Relaxed structures from a DFT study of SiMe(NMe2)3 adsorbed on bare Cu(111)

They can include metastable forms and reference structures, such as a clean host or a free molecule. Learned potentials proposed many of the starting structures, and made any amorphous part.

A slab (C7Cu64H21N3Si), relaxed in r2SCAN+rVV10 with the first 32 atoms held:
96
Lattice="10.07 0 0 -5.035 8.7209 0 0 0 27" pbc="T T F"
Cu 0 1.454 5
Cu 2.518 1.454 5
Cu 5.035 1.454 5
Cu 7.553 1.454 5
Cu -1.259 3.634 5
Cu 1.259 3.634 5
Cu 3.776 3.634 5
Cu 6.294 3.634 5
Cu -2.518 5.814 5
Cu 0 5.814 5
Cu 2.518 5.814 5
Cu 5.035 5.814 5
Cu -3.776 7.994 5
Cu -1.259 7.994 5
Cu 1.259 7.994 5
Cu 3.776 7.994 5
Cu 1.259 0.727 7.056
Cu 3.776 0.727 7.056
Cu 6.294 0.727 7.056
Cu 8.811 0.727 7.056
Cu 0 2.907 7.056
Cu 2.518 2.907 7.056
Cu 5.035 2.907 7.056
Cu 7.553 2.907 7.056
Cu -1.259 5.087 7.056
Cu 1.259 5.087 7.056
Cu 3.776 5.087 7.056
Cu 6.294 5.087 7.056
Cu -2.518 7.267 7.056
Cu 0 7.267 7.056
Cu 2.518 7.267 7.056
Cu 5.035 7.267 7.056
Cu 2.479 0.02 9.083
Cu 4.999 0.021 9.082
Cu 7.513 0.021 9.08
Cu 10.034 0.02 9.081
Cu 1.221 2.2 9.088
Cu 3.74 2.2 9.085
Cu 6.256 2.206 9.083
Cu 8.772 2.199 9.083
Cu -0.036 4.382 9.08
Cu 2.479 4.383 9.081
Cu 4.995 4.406 9.124
Cu 7.515 4.404 9.123
Cu -1.323 6.552 9.124
Cu 1.221 6.568 9.072
Cu 3.764 6.553 9.125
Cu 6.256 6.538 9.182
Cu -0.048 1.489 11.122
Cu 2.468 1.489 11.127
Cu 4.986 1.482 11.116
Cu 7.503 1.483 11.115
Cu -1.294 3.643 11.092
Cu 3.714 3.647 11.094
Cu 6.244 3.65 11.095
Cu 1.21 3.656 11.111
Cu -0.028 5.842 11.086
Cu 2.447 5.843 11.087
Cu -1.298 8.043 11.092
Cu 1.21 8.027 11.115
Cu 3.717 8.047 11.089
Cu -3.824 8.058 11.095
Cu -2.554 5.838 11.336
Cu 4.972 5.844 11.332
H 6.131 3.093 13.318
H -1.091 7.547 13.438
H 3.59 7.666 13.423
H -1.363 4.009 13.636
H -0.315 5.424 13.579
H 2.716 5.585 13.586
H 3.692 4.122 13.665
N -2.369 5.888 13.656
N 4.788 5.95 13.666
H -2.761 7.98 13.78
H 5.278 8.023 13.762
C -1.229 5.019 14.027
C 3.607 5.141 14.043
C -1.976 7.263 14.021
C 4.461 7.347 14.012
C 6.18 3.431 14.362
Si 6.232 5.281 14.467
H 7.065 2.969 14.802
H 5.3 3.026 14.865
H -1.091 4.979 15.12
H 3.464 5.122 15.136
H -1.716 7.336 15.085
H 4.202 7.447 15.074
H -3.797 7.796 15.937
N 6.253 5.692 16.149
C -3.801 7.031 16.709
H 6.255 3.693 16.825
C 6.26 4.707 17.215
H -2.911 7.183 17.335
H 5.389 7.201 17.345
H 7.15 4.821 17.849
H 5.381 4.824 17.865

A slab (C7Cu64H21N3Si), relaxed in r2SCAN+rVV10 with the first 32 atoms held:
96
Lattice="10.07 0 0 -5.035 8.7209 0 0 0 27" pbc="T T F"
Cu 0 1.454 5
Cu 2.518 1.454 5
Cu 5.035 1.454 5
Cu 7.553 1.454 5
Cu -1.259 3.634 5
Cu 1.259 3.634 5
Cu 3.776 3.634 5
Cu 6.294 3.634 5
Cu -2.518 5.814 5
Cu 0 5.814 5
Cu 2.518 5.814 5
Cu 5.035 5.814 5
Cu -3.776 7.994 5
Cu -1.259 7.994 5
Cu 1.259 7.994 5
Cu 3.776 7.994 5
Cu 1.259 0.727 7.056
Cu 3.776 0.727 7.056
Cu 6.294 0.727 7.056
Cu 8.811 0.727 7.056
Cu 0 2.907 7.056
Cu 2.518 2.907 7.056
Cu 5.035 2.907 7.056
Cu 7.553 2.907 7.056
Cu -1.259 5.087 7.056
Cu 1.259 5.087 7.056
Cu 3.776 5.087 7.056
Cu 6.294 5.087 7.056
Cu -2.518 7.267 7.056
Cu 0 7.267 7.056
Cu 2.518 7.267 7.056
Cu 5.035 7.267 7.056
Cu 2.479 0.023 9.104
Cu 4.998 0.022 9.097
Cu 7.515 0.022 9.096
Cu 10.03 0.023 9.095
Cu 1.221 2.2 9.1
Cu 3.734 2.201 9.104
Cu 6.257 2.2 9.094
Cu 8.774 2.203 9.093
Cu -0.04 4.382 9.094
Cu 2.479 4.383 9.096
Cu 4.998 4.383 9.094
Cu 7.514 4.382 9.098
Cu -1.297 6.561 9.103
Cu 1.221 6.56 9.095
Cu 3.737 6.563 9.097
Cu 6.255 6.56 9.097
Cu -0.057 1.479 11.128
Cu 2.464 1.48 11.144
Cu 4.992 1.485 11.121
Cu 7.508 1.482 11.125
Cu -1.306 3.657 11.125
Cu 1.209 3.669 11.119
Cu 3.729 3.668 11.123
Cu 6.242 3.659 11.125
Cu -2.568 5.837 11.129
Cu -0.043 5.839 11.13
Cu 2.47 5.842 11.135
Cu 4.979 5.84 11.127
Cu -3.834 8.022 11.116
Cu -1.303 8.021 11.129
Cu 1.215 8.017 11.119
Cu 3.726 8.021 11.134
H 2.045 1.474 13.199
H -2.481 5.82 13.294
H 0.449 8.531 13.627
H -0.091 5.671 13.75
H 5.772 1.544 13.85
H 3.503 2.011 14.078
H -3.442 7.098 14.057
C 2.444 1.783 14.203
C -2.636 6.384 14.238
C 5.829 0.557 14.347
H 1.911 2.711 14.453
H 0.278 0.249 14.57
H 6.893 0.368 14.551
N -1.416 7.053 14.621
C -0.311 6.118 14.734
H -2.974 5.637 14.977
H 0.59 6.624 15.083
N 2.236 0.767 15.193
H -0.536 5.289 15.423
C 0.833 0.543 15.476
N 5.039 0.501 15.555
Si -1.515 8.433 15.669
H 0.362 1.457 15.861
H 5.297 2.528 16.123
H -4.329 8.476 16.22
C 5.426 1.51 16.52
H 6.482 1.397 16.797
H 4.829 1.426 17.429
C -1.848 7.905 17.43
H -2.692 7.212 17.47
H -0.98 7.375 17.83
H 2.957 0.016 18.098

A slab (C7Cu64H21N3Si), relaxed in r2SCAN+rVV10 with the first 32 atoms held:
96
Lattice="10.07 0 0 -5.035 8.7209 0 0 0 27" pbc="T T F"
Cu 0 1.454 5
Cu 2.518 1.454 5
Cu 5.035 1.454 5
Cu 7.553 1.454 5
Cu -1.259 3.634 5
Cu 1.259 3.634 5
Cu 3.776 3.634 5
Cu 6.294 3.634 5
Cu -2.518 5.814 5
Cu 0 5.814 5
Cu 2.518 5.814 5
Cu 5.035 5.814 5
Cu -3.776 7.994 5
Cu -1.259 7.994 5
Cu 1.259 7.994 5
Cu 3.776 7.994 5
Cu 1.259 0.727 7.056
Cu 3.776 0.727 7.056
Cu 6.294 0.727 7.056
Cu 8.811 0.727 7.056
Cu 0 2.907 7.056
Cu 2.518 2.907 7.056
Cu 5.035 2.907 7.056
Cu 7.553 2.907 7.056
Cu -1.259 5.087 7.056
Cu 1.259 5.087 7.056
Cu 3.776 5.087 7.056
Cu 6.294 5.087 7.056
Cu -2.518 7.267 7.056
Cu 0 7.267 7.056
Cu 2.518 7.267 7.056
Cu 5.035 7.267 7.056
Cu 2.481 0.021 9.084
Cu 4.999 0.022 9.088
Cu 7.511 0.022 9.088
Cu 10.031 0.021 9.085
Cu 1.221 2.202 9.089
Cu 3.736 2.2 9.091
Cu 6.255 2.201 9.094
Cu 8.774 2.2 9.091
Cu -0.039 4.396 9.116
Cu 2.479 4.393 9.112
Cu 4.997 4.38 9.087
Cu 7.514 4.381 9.087
Cu -1.281 6.556 9.115
Cu 1.219 6.552 9.138
Cu 3.722 6.556 9.111
Cu 6.255 6.566 9.08
Cu -0.048 1.478 11.124
Cu 2.467 1.478 11.125
Cu 4.985 1.483 11.127
Cu 7.502 1.483 11.128
Cu 1.211 3.643 11.107
Cu -1.318 3.651 11.108
Cu 3.736 3.651 11.111
Cu 6.243 3.658 11.123
Cu -2.58 5.839 11.095
Cu 4.995 5.838 11.096
Cu -3.826 8.028 11.105
Cu -1.309 8.039 11.103
Cu 1.209 8.038 11.118
Cu 3.727 8.036 11.101
Cu -0.043 5.84 11.242
Cu 2.461 5.837 11.223
H -2.238 6.19 13.385
H 4.631 6.184 13.38
H 3.804 4.025 13.48
H -1.443 4.06 13.463
H 1.212 8.582 13.628
H -1.24 7.601 13.733
H 3.633 7.595 13.736
H 0.208 3.668 13.927
N -0.264 5.732 13.944
N 2.678 5.724 13.998
H 2.205 3.663 14.131
C -1.454 6.58 14.052
C 3.861 6.579 14.061
C -0.628 4.329 14.15
C 3.059 4.331 14.23
C 1.203 8.179 14.649
Si 1.199 6.32 14.726
H -1.884 6.609 15.065
H 4.316 6.622 15.064
H -0.976 4.121 15.172
H 3.507 4.175 15.222
H 0.319 8.581 15.151
H 2.078 8.576 15.169
N 1.174 5.732 16.359
H -0.92 5.688 16.573
H 3.265 5.798 16.593
C -0.022 5.79 17.177
C 2.358 5.835 17.192
H -0.099 6.734 17.74
H 2.377 6.77 17.774
H -0.02 4.974 17.91
H 2.396 5.004 17.907

A slab (C7Cu64H21N3Si), relaxed in r2SCAN+rVV10 with the first 32 atoms held:
96
Lattice="10.07 0 0 -5.035 8.7209 0 0 0 27" pbc="T T F"
Cu 0 1.454 5
Cu 2.518 1.454 5
Cu 5.035 1.454 5
Cu 7.553 1.454 5
Cu -1.259 3.634 5
Cu 1.259 3.634 5
Cu 3.776 3.634 5
Cu 6.294 3.634 5
Cu -2.518 5.814 5
Cu 0 5.814 5
Cu 2.518 5.814 5
Cu 5.035 5.814 5
Cu -3.776 7.994 5
Cu -1.259 7.994 5
Cu 1.259 7.994 5
Cu 3.776 7.994 5
Cu 1.259 0.727 7.056
Cu 3.776 0.727 7.056
Cu 6.294 0.727 7.056
Cu 8.811 0.727 7.056
Cu 0 2.907 7.056
Cu 2.518 2.907 7.056
Cu 5.035 2.907 7.056
Cu 7.553 2.907 7.056
Cu -1.259 5.087 7.056
Cu 1.259 5.087 7.056
Cu 3.776 5.087 7.056
Cu 6.294 5.087 7.056
Cu -2.518 7.267 7.056
Cu 0 7.267 7.056
Cu 2.518 7.267 7.056
Cu 5.035 7.267 7.056
Cu 2.48 0.023 9.101
Cu 5 0.024 9.095
Cu 7.514 0.022 9.095
Cu 10.03 0.021 9.096
Cu 1.222 2.202 9.101
Cu 3.737 2.201 9.107
Cu 6.255 2.201 9.095
Cu 8.775 2.203 9.095
Cu -0.039 4.383 9.096
Cu 2.479 4.384 9.096
Cu 4.997 4.38 9.095
Cu 7.515 4.384 9.097
Cu -1.297 6.56 9.096
Cu 1.22 6.561 9.096
Cu 3.735 6.562 9.095
Cu 6.257 6.56 9.096
Cu -0.053 1.48 11.123
Cu 2.464 1.477 11.146
Cu 4.993 1.482 11.128
Cu 7.506 1.481 11.123
Cu -1.308 3.663 11.128
Cu 1.208 3.666 11.122
Cu 3.724 3.668 11.127
Cu 6.247 3.664 11.123
Cu -2.563 5.839 11.133
Cu -0.046 5.841 11.134
Cu 2.466 5.844 11.136
Cu 4.976 5.837 11.116
Cu -3.826 8.02 11.114
Cu -1.301 8.018 11.112
Cu 1.214 8.018 11.127
Cu 3.723 8.019 11.125
H 4.805 1.828 13.313
H -2.992 6.779 13.253
H 0.642 1.938 13.576
H 3.208 3.604 13.721
H 9.323 0.856 13.785
H 4.521 0.21 13.979
H 5.685 7.584 14.009
C 4.436 1.275 14.2
C -3.5 6.982 14.226
C -0.103 1.594 14.3
N 3.063 1.646 14.476
H -0.744 2.448 14.561
H 6.244 6.005 14.608
H -0.867 6.62 14.59
C 2.941 3.084 14.655
H 1.917 3.359 14.909
H 5.129 1.529 15.02
N -2.628 7.652 15.151
H 3.61 3.466 15.444
N 0.542 1.036 15.464
C -1.463 6.86 15.486
Si 2.195 0.593 15.562
H -1.757 5.906 15.944
H 4.034 8.396 15.975
H -0.82 7.39 16.188
C 9.664 0.489 16.415
H 8.965 1.263 16.757
H 0.109 0.091 17.291
C 2.835 0.826 17.303
H 3.926 0.773 17.329
H 2.554 1.816 17.67
H 2.457 0.083 18.007

The free adsorbate (C7H21N3Si), relaxed in r2SCAN+rVV10:
32
C7H21N3Si
Si -0.022 -0.44 -0.148
C -0.003 -2.224 -0.701
H 0.032 -2.268 -1.792
H -0.926 -2.713 -0.382
H 0.832 -2.815 -0.32
C -2.667 0.431 -0.208
N -1.331 0.492 -0.766
C -1.319 1.087 -2.086
H -3.352 -0.136 -0.855
H -2.648 -0.047 0.77
H -3.09 1.438 -0.092
H -1.967 0.539 -2.786
H -0.307 1.091 -2.49
H -1.681 2.123 -2.052
C -0.448 0.823 2.277
N -0.252 -0.423 1.564
C 0.206 -1.479 2.44
H -1.188 0.7 3.078
H 0.48 1.187 2.743
H -0.813 1.596 1.599
H 0.304 -2.419 1.899
H 1.178 -1.25 2.903
H -0.51 -1.639 3.257
C 2.605 -0.379 -1.15
N 1.396 0.319 -0.773
C 1.623 1.736 -0.573
H 3.386 -0.31 -0.378
H 3.024 0.045 -2.072
H 2.406 -1.434 -1.332
H 2.348 1.931 0.231
H 2.017 2.2 -1.487
H 0.689 2.238 -0.319

A slab (C7Cu64H21N3Si), relaxed in rev-vdW-DF2 with the first 32 atoms held:
96
Lattice="10.204 0 0 -5.102 8.8369 0 0 0 27.3591" pbc="T T F"
Cu 0 1.473 5.066
Cu 2.551 1.473 5.066
Cu 5.102 1.473 5.066
Cu 7.653 1.473 5.066
Cu -1.276 3.682 5.066
Cu 1.276 3.682 5.066
Cu 3.826 3.682 5.066
Cu 6.378 3.682 5.066
Cu -2.551 5.891 5.066
Cu 0 5.891 5.066
Cu 2.551 5.891 5.066
Cu 5.102 5.891 5.066
Cu -3.826 8.1 5.066
Cu -1.276 8.1 5.066
Cu 1.276 8.1 5.066
Cu 3.826 8.1 5.066
Cu 1.276 0.737 7.15
Cu 3.826 0.737 7.15
Cu 6.378 0.737 7.15
Cu 8.928 0.737 7.15
Cu 0 2.946 7.15
Cu 2.551 2.946 7.15
Cu 5.102 2.946 7.15
Cu 7.653 2.946 7.15
Cu -1.276 5.155 7.15
Cu 1.276 5.155 7.15
Cu 3.826 5.155 7.15
Cu 6.378 5.155 7.15
Cu -2.551 7.364 7.15
Cu 0 7.364 7.15
Cu 2.552 7.364 7.15
Cu 5.102 7.364 7.15
Cu 2.514 0.018 9.201
Cu 5.07 0.02 9.2
Cu 7.616 0.02 9.199
Cu 10.17 0.019 9.2
Cu 1.24 2.228 9.208
Cu 3.793 2.227 9.204
Cu 6.343 2.233 9.201
Cu 8.892 2.228 9.203
Cu -0.033 4.439 9.2
Cu 2.515 4.439 9.2
Cu 5.065 4.462 9.242
Cu 7.618 4.46 9.24
Cu -1.337 6.638 9.241
Cu 3.817 6.638 9.243
Cu 1.24 6.654 9.192
Cu 6.34 6.623 9.3
Cu -1.308 3.694 11.243
Cu 3.771 3.693 11.24
Cu 6.335 3.698 11.239
Cu -0.026 5.918 11.236
Cu 2.488 5.918 11.235
Cu -1.309 8.146 11.235
Cu 3.773 8.147 11.236
Cu -3.872 8.159 11.244
Cu -0.044 1.505 11.275
Cu 2.506 1.505 11.275
Cu 5.059 1.499 11.265
Cu 7.609 1.499 11.265
Cu 1.231 3.704 11.263
Cu 1.233 8.13 11.266
Cu -2.586 5.917 11.48
Cu 5.048 5.915 11.493
H 6.41 3.176 13.505
H -1.215 7.742 13.62
H 3.604 7.663 13.647
H 2.796 5.539 13.784
H -0.334 5.649 13.789
H 3.832 4.104 13.88
H -1.323 4.182 13.909
N -2.412 6.024 13.913
N 4.862 5.981 13.898
H -2.91 8.104 13.982
H 5.289 8.076 13.996
C -2.082 7.428 14.231
C 4.487 7.369 14.243
C 3.703 5.127 14.258
C -1.224 5.213 14.275
C 6.371 3.491 14.564
Si 6.335 5.349 14.705
H 5.478 3.026 15.003
H 7.257 3.066 15.058
H 4.218 7.464 15.312
H -1.803 7.551 15.295
H 3.541 5.101 15.356
H -1.053 5.205 15.372
H -3.871 7.847 16.21
N 6.318 5.731 16.405
H 6.268 3.712 17.047
C -3.886 7.069 16.98
C 6.27 4.727 17.456
H -3.003 7.22 17.632
H 5.418 7.231 17.606
H 5.36 4.845 18.078
H 7.142 4.82 18.133

A slab (C7Cu64H21N3Si), relaxed in vdW-DF2 with the first 32 atoms held:
96
Lattice="10.6168 0 0 -5.3084 9.1944 0 0 0 28.4661" pbc="T T F"
Cu 0 1.533 5.271
Cu 2.655 1.533 5.271
Cu 5.308 1.533 5.271
Cu 7.963 1.533 5.271
Cu -1.327 3.831 5.271
Cu 1.327 3.831 5.271
Cu 3.981 3.831 5.271
Cu 6.636 3.831 5.271
Cu -2.655 6.13 5.271
Cu 0 6.13 5.271
Cu 2.655 6.13 5.271
Cu 5.308 6.13 5.271
Cu -3.981 8.428 5.271
Cu -1.327 8.428 5.271
Cu 1.327 8.428 5.271
Cu 3.981 8.428 5.271
Cu 1.327 0.766 7.439
Cu 3.981 0.766 7.439
Cu 6.636 0.766 7.439
Cu 9.289 0.766 7.439
Cu 0 3.065 7.439
Cu 2.655 3.065 7.439
Cu 5.308 3.065 7.439
Cu 7.963 3.065 7.439
Cu -1.327 5.363 7.439
Cu 1.327 5.363 7.439
Cu 3.981 5.363 7.439
Cu 6.636 5.363 7.439
Cu -2.655 7.662 7.439
Cu 0 7.662 7.439
Cu 2.655 7.662 7.439
Cu 5.308 7.662 7.439
Cu 2.631 0.014 9.59
Cu 5.286 0.012 9.589
Cu 7.938 0.013 9.588
Cu 10.592 0.015 9.588
Cu 1.304 2.312 9.59
Cu 3.959 2.309 9.585
Cu 6.613 2.31 9.589
Cu 9.266 2.311 9.588
Cu -0.022 4.61 9.588
Cu 2.63 4.612 9.589
Cu 5.286 4.608 9.583
Cu 7.942 4.608 9.585
Cu -1.348 6.909 9.587
Cu 1.304 6.91 9.589
Cu 3.956 6.91 9.586
Cu 6.614 6.912 9.586
Cu -0.025 1.55 11.744
Cu 2.632 1.548 11.744
Cu 5.286 1.542 11.745
Cu 7.941 1.543 11.745
Cu -1.347 3.844 11.744
Cu 1.305 3.845 11.749
Cu 3.959 3.84 11.729
Cu 6.615 3.841 11.736
Cu -2.678 6.138 11.729
Cu -0.02 6.14 11.743
Cu 2.631 6.145 11.745
Cu 5.286 6.143 11.724
Cu -4.007 8.446 11.74
Cu -1.349 8.44 11.741
Cu 1.304 8.441 11.749
Cu 3.955 8.442 11.742
H -4.092 8.431 14.345
H -1.804 7.405 14.424
H 6.735 3.861 14.507
H 4.52 4.486 14.598
H 3.574 5.974 14.772
C 3.953 5.087 15.31
C -4.256 8.07 15.375
C 7.121 3.89 15.531
H 8.213 3.875 15.463
C -2.026 7.082 15.453
H 5.296 7.87 15.492
H 3.079 4.5 15.625
H -1.467 6.165 15.645
N -3.468 6.864 15.631
H 6.805 2.969 16.027
H -3.979 8.899 16.048
H -1.641 7.864 16.127
Si 6.529 5.438 16.439
N 4.782 5.447 16.468
H 3.616 7.124 17.12
C 4.02 6.17 17.496
H 3.169 5.567 17.837
N 7.154 5.423 18.069
H -3.005 7.484 18.146
H 6.727 3.369 18.363
H 4.651 6.386 18.358
C -3.095 6.631 18.817
C 6.984 4.254 18.945
H -2.133 6.494 19.329
H 7.909 4.042 19.495
H -3.842 6.881 19.587
H 6.186 4.412 19.688

The free adsorbate (C7H21N3Si), relaxed in rev-vdW-DF2:
32
C7H21N3Si
Si -0.479 -0.226 -0.129
C -2.127 -1.002 -0.573
H -2.37 -1.837 0.099
H -2.121 -1.394 -1.601
H -2.946 -0.27 -0.502
C 0.689 -2.715 0.34
N 0.775 -1.41 -0.288
C 2.113 -1.086 -0.742
H 0.991 -3.516 -0.361
H 1.346 -2.794 1.231
H -0.339 -2.923 0.667
H 2.47 -1.827 -1.482
H 2.849 -1.077 0.089
H 2.126 -0.097 -1.217
C -0.245 0.97 -2.639
N -0.163 1.102 -1.197
C 0.526 2.305 -0.775
H -0.789 1.823 -3.087
H 0.758 0.935 -3.113
H -0.775 0.049 -2.916
H 1.572 2.344 -1.148
H 0.013 3.209 -1.156
H 0.555 2.365 0.321
C -1.599 1.205 1.987
N -0.534 0.345 1.505
C 0.611 0.307 2.393
H -1.264 2.257 2.107
H -1.97 0.866 2.973
H -2.446 1.205 1.289
H 1.067 1.31 2.536
H 0.323 -0.063 3.396
H 1.383 -0.361 1.992

The free adsorbate (C7H21N3Si), relaxed in vdW-DF2:
32
C7H21N3Si
Si -0.486 -0.229 -0.132
C -2.147 -1.011 -0.578
H -2.37 -1.864 0.066
H -2.153 -1.367 -1.611
H -2.965 -0.294 -0.471
C 0.694 -2.744 0.332
N 0.773 -1.426 -0.314
C 2.138 -1.095 -0.743
H 1.032 -3.533 -0.352
H 1.321 -2.799 1.236
H -0.332 -2.968 0.625
H 2.513 -1.844 -1.453
H 2.844 -1.064 0.103
H 2.158 -0.123 -1.234
C -0.259 0.986 -2.662
N -0.188 1.12 -1.199
C 0.54 2.327 -0.784
H -0.763 1.852 -3.108
H 0.741 0.914 -3.118
H -0.816 0.092 -2.94
H 1.582 2.328 -1.143
H 0.056 3.227 -1.184
H 0.557 2.406 0.302
C -1.617 1.206 2.011
N -0.547 0.324 1.523
C 0.62 0.317 2.416
H -1.285 2.254 2.09
H -1.957 0.892 3.006
H -2.475 1.18 1.339
H 1.07 1.317 2.521
H 0.336 -0.02 3.421
H 1.385 -0.359 2.036
